Relaxed structures from a DFT study of a neutral In atom on Ga's site in clean GaN(0001)-2×2 with Ga adatoms

They can include metastable forms and reference structures, such as a clean host or a free molecule. Learned potentials proposed many of the starting structures, and made any amorphous part.

A slab (B3F9Ga62H9InN60), relaxed in r2SCAN+rVV10 with the first 45 atoms held:
144
Lattice="11.0051 0 0 -5.5026 9.5307 0 0 0 27.5" pbc="T T F"
F 0.544 0.077 6
F 2.546 1.078 6
F 7.915 2.021 6
F 6.047 3.254 6
F 8.049 4.255 6
F 2.412 5.198 6
F 0.545 6.431 6
F 2.546 7.432 6
F -3.091 8.375 6
B 1.834 0 6.457
B 7.337 3.177 6.457
B 1.834 6.354 6.457
H 7.337 0 6.987
H -0.917 1.588 6.987
H 4.586 1.588 6.987
H 1.834 3.177 6.987
H -0.917 4.765 6.987
H 4.585 4.765 6.987
H -3.668 6.354 6.987
H -0.917 7.942 6.987
H 4.585 7.942 6.987
N 1.834 0 7.997
N 7.337 0 7.997
N -0.917 1.588 7.997
N 4.586 1.588 7.997
N 1.834 3.177 7.997
N 7.337 3.177 7.997
N -0.917 4.765 7.997
N 4.585 4.765 7.997
N -3.668 6.354 7.997
N 1.834 6.354 7.997
N -0.917 7.942 7.997
N 4.585 7.942 7.997
Ga 3.668 0 8.635
Ga 9.171 0 8.635
Ga 0.917 1.588 8.635
Ga 6.42 1.588 8.635
Ga -1.834 3.177 8.635
Ga 3.668 3.177 8.635
Ga 0.917 4.765 8.635
Ga 6.42 4.765 8.635
Ga -1.834 6.354 8.635
Ga 3.668 6.354 8.635
Ga -4.585 7.942 8.635
Ga 0.917 7.942 8.635
N 0.914 1.594 10.593
N 6.417 1.583 10.582
N -1.834 3.185 10.574
N 3.678 3.179 10.566
N 0.911 4.769 10.574
N 6.416 4.771 10.575
N -1.834 6.354 10.574
N 3.675 6.354 10.582
N 0.914 7.948 10.575
N 6.414 7.927 10.574
N -1.818 9.529 10.574
N 3.662 9.523 10.566
Ga 4.586 1.587 11.234
Ga 10.068 1.59 11.214
Ga 1.843 3.194 11.214
Ga 7.331 3.181 11.218
Ga -0.916 4.764 11.234
Ga 4.592 4.77 11.235
Ga 7.335 6.346 11.235
Ga 1.834 6.361 11.218
Ga -0.91 7.94 11.234
Ga 4.587 7.941 11.234
Ga -3.658 9.513 11.197
Ga 1.826 9.527 11.235
N 9.954 1.587 13.136
N 1.902 3.292 13.136
N -3.602 9.415 13.126
N 4.577 1.59 13.18
N 7.308 3.186 13.169
N -0.914 4.759 13.18
N 4.607 4.784 13.177
N 7.344 6.324 13.177
N 1.84 6.383 13.169
N -0.895 7.921 13.177
N 4.589 7.95 13.18
N 1.807 9.521 13.177
Ga 6.416 1.59 13.817
Ga 3.696 3.204 13.823
Ga 9.132 3.186 13.818
Ga 0.928 4.804 13.818
Ga 6.421 4.764 13.85
Ga -1.832 6.35 13.822
Ga 3.669 6.358 13.817
Ga 0.918 7.941 13.85
Ga 6.431 7.907 13.818
Ga -1.809 9.503 13.818
Ga 3.631 9.521 13.823
In 0.918 1.586 13.892
N 9.167 0.007 15.763
N 6.423 1.589 15.757
N 3.664 3.184 15.763
N 9.166 3.17 15.76
N 0.926 4.766 15.76
N 6.42 4.765 15.818
N -1.836 6.356 15.76
N 3.667 6.352 15.757
N -4.577 7.943 15.76
N 0.917 7.942 15.818
N -1.839 9.524 15.76
N 0.917 1.589 16.031
Ga 7.347 0.026 16.433
Ga 4.583 1.588 16.411
Ga 7.348 3.152 16.433
Ga -0.916 4.763 16.411
Ga 4.558 4.769 16.432
Ga 1.851 6.332 16.433
Ga -3.652 6.376 16.433
Ga -0.944 7.94 16.432
Ga 4.587 7.944 16.411
Ga 10.022 1.589 16.487
Ga 1.867 3.235 16.487
Ga -3.635 9.473 16.487
N 4.581 1.588 18.283
N -0.915 4.761 18.283
N 4.588 7.946 18.283
N 7.351 0.024 18.403
N 7.352 3.153 18.404
N 4.558 4.765 18.403
N 1.848 6.329 18.403
N -3.655 6.379 18.403
N -0.945 7.943 18.403
N 10.04 1.589 18.45
N 1.858 3.218 18.451
N -3.644 9.489 18.451
Ga 0.917 1.589 18.687
Ga 6.42 4.765 18.722
Ga 0.917 7.942 18.722
Ga 3.694 0.022 19.179
Ga 6.397 1.589 19.156
Ga -1.828 3.21 19.179
Ga 3.694 3.155 19.177
Ga 0.886 4.776 19.179
Ga -1.822 6.334 19.155
Ga 3.68 6.374 19.156
Ga 6.388 7.932 19.179
Ga 3.675 9.498 19.178
Ga 4.61 1.589 20.822
Ga -0.93 4.787 20.822
Ga 4.572 7.921 20.822
